Relaxed surfaces of La2GeBe2Si (P-6m2)

Miller indices refer to the conventional cell with roughly a = 4.0 Å, c = 8.8 Å. A slab's termination, or an adsorbate's site, needn't be the most stable one. Unless it was free, the lattice is the bulk crystal's, which may come from another functional.

A (0001) slab (4 Be, 2 Ge, 4 La and 2 Si atoms, net moment 1.6 μB), relaxed in r2SCAN with the first 6 atoms held:
12
Lattice="4.0198 0 0 -2.0099 3.4812 0 0 0 31.1015" pbc="T T F"
Be 2.01 1.16 12.243
Si 0 2.321 12.243
La 0 0 14.436
Be 2.01 1.16 16.665
Ge 0 2.321 16.665
La 0 0 18.895
Be 2.01 1.16 7.816
Ge 0 2.321 8.003
La 0 0 9.922
Si 0 2.321 21.089
Be 2.01 1.16 21.166
La 0 0 23.188

A (20-23) slab (14 Be, 7 Ge, 14 La and 7 Si atoms, net moment 4.6 μB), relaxed in r2SCAN with the first 15 atoms held:
42
Lattice="4.0198 0 0 2.0099 20.5435 0 0 0 26.3822" pbc="T T F"
Si 4.02 12.606 11.567
La 2.01 15.084 11.683
Be 4.02 17.594 11.817
Ge 2.01 7.027 12.317
La 4.02 9.537 12.451
Be 2.01 12.016 12.567
Si 4.02 1.449 13.066
La 2.01 3.928 13.182
Be 4.02 6.437 13.316
Ge 4.02 16.414 13.816
La 2.01 18.924 13.95
Be 2.01 0.859 14.065
Si 2.01 10.836 14.565
La 4.02 13.315 14.681
Be 2.01 15.824 14.815
La 4.02 1.809 8.037
Ge 4.02 20.109 7.968
La 4.02 16.871 8.6
Si 2.01 14.548 8.721
Be 2.01 19.481 8.902
Ge 4.02 8.986 9.432
La 2.01 11.358 9.372
Be 4.02 13.912 9.617
Si 2.01 3.261 10.05
La 4.02 5.783 10.215
Be 2.01 8.358 10.346
Ge 2.01 18.14 10.79
La 2.01 0.156 11.003
Be 4.02 2.644 11.048
Ge 4.02 5.21 15.334
La 2.01 7.693 15.474
Be 4.02 10.315 15.595
Be 2.01 4.469 16.004
Si 4.02 20.211 16.057
La 4.02 2.118 16.192
Be 2.01 19.499 16.741
Ge 2.01 14.698 16.85
La 4.02 17.169 16.928
Be 4.02 13.971 17.499
Si 4.02 9.144 17.616
La 2.01 11.666 17.65
Be 2.01 8.76 18.275

A (11-24) slab (14 Be, 7 Ge, 14 La and 7 Si atoms, net moment 5.9 μB), relaxed in r2SCAN:
42
Lattice="6.9624 0 0 0 11.9531 0 0 0 24.5882" pbc="T T F"
La 6.934 4.967 7.864
Ge 5.827 8.021 7.906
La 6.943 10.98 7.889
Si 5.852 2.015 7.984
Be 1.032 1.962 8.235
Be 1.026 7.949 8.195
Si 2.347 0.535 9.33
Be 4.659 0.616 9.35
La 3.503 3.507 9.26
Ge 2.356 6.503 9.269
Be 4.663 6.6 9.308
La 3.504 9.522 9.282
Be 1.179 5.124 10.73
Ge 5.801 5.159 10.745
Be 1.175 11.101 10.748
Si 5.804 11.135 10.762
La 0.015 2.174 10.913
La 0.014 8.18 10.908
La 3.492 0.839 12.296
Ge 2.352 3.842 12.294
Be 4.637 3.842 12.294
La 3.492 6.845 12.293
Si 2.346 9.819 12.294
Be 4.635 9.819 12.294
La 0.015 5.51 13.675
La 0.014 11.458 13.681
Ge 5.801 2.525 13.843
Be 1.175 8.536 13.84
Si 5.804 8.502 13.826
Be 1.179 2.56 13.858
Be 4.659 7.068 15.239
Be 4.663 1.085 15.281
Ge 2.356 1.181 15.319
La 3.503 4.177 15.328
Si 2.347 7.149 15.258
La 3.504 10.115 15.306
Be 1.032 5.722 16.353
Be 1.026 11.688 16.393
Si 5.852 5.669 16.605
La 6.934 2.717 16.724
La 6.943 8.657 16.7
Ge 5.827 11.616 16.682

A (10-13) slab (10 Be, 5 Ge, 10 La and 5 Si atoms, net moment 5.3 μB), relaxed in r2SCAN with the first 10 atoms held:
30
Lattice="4.0198 0 0 2.0099 13.6862 0 0 0 26.6884" pbc="T T F"
Ge 4.02 7.488 11.369
Be 2.01 6.602 12.119
La 2.01 9.814 12.32
Si 2.01 13.003 12.494
Be 4.02 12.117 13.244
La 2.01 1.62 13.417
Ge 2.01 4.831 13.619
Be 4.02 3.946 14.369
La 4.02 7.158 14.57
Si 4.02 10.346 14.744
La 4.02 1.774 7.949
Si 4.02 4.75 8.251
Be 2.01 3.889 8.889
La 2.01 7.003 8.894
Ge 2.01 10.217 9.267
Be 4.02 9.327 9.919
La 4.02 12.465 9.975
Si 2.01 1.976 10.223
Be 4.02 1.051 10.94
La 4.02 4.276 11.258
Be 2.01 9.547 15.562
La 2.01 12.681 15.611
Ge 4.02 2.211 15.895
Be 2.01 1.282 16.615
La 2.01 4.5 16.812
Si 2.01 7.715 16.997
Be 4.02 6.836 17.395
La 4.02 10.001 17.9
Ge 4.02 13.081 17.989
Be 2.01 12.43 18.565
